Relaxed structures: TiF2Br2

In TiF2Br2, every Ti atom was replaced by Sn or Hf. Each began in the structure of TiF2Br2, and the atoms and the lattice relaxed within its symmetry.

SnF2Br2 (Cmmm), unstable to distortion according to a learned potential, relaxed in PBE+D3(BJ):
{"group": "Cmmm", "cell": {"a": 4.241, "b": 15.737, "c": 4.236}, "sites": [["Br", "4j", 0, 0.3434, 0.5], ["F", "2b", 0, 0.5, 0], ["F", "2d", 0, 0, 0.5], ["Sn", "2c", 0, 0.5, 0.5]]}

HfF2Br2 (Cmmm), relaxed in PBE+D3(BJ):
{"group": "Cmmm", "cell": {"a": 4.156, "b": 16.632, "c": 4.153}, "sites": [["Br", "4j", 0, 0.151, 0.5], ["F", "2a", 0, 0, 0], ["F", "2c", 0, 0.5, 0.5], ["Hf", "2d", 0, 0, 0.5]]}

SnF2Br2 (Cmmm), held on the lattice of TiF2Br2, relaxed in PBE+D3(BJ):
{"group": "Cmmm", "cell": {"a": 3.906, "b": 16.149, "c": 3.902}, "sites": [["Br", "4j", 0, 0.1536, 0.5], ["F", "2a", 0, 0, 0], ["F", "2c", 0, 0.5, 0.5], ["Sn", "2d", 0, 0, 0.5]]}
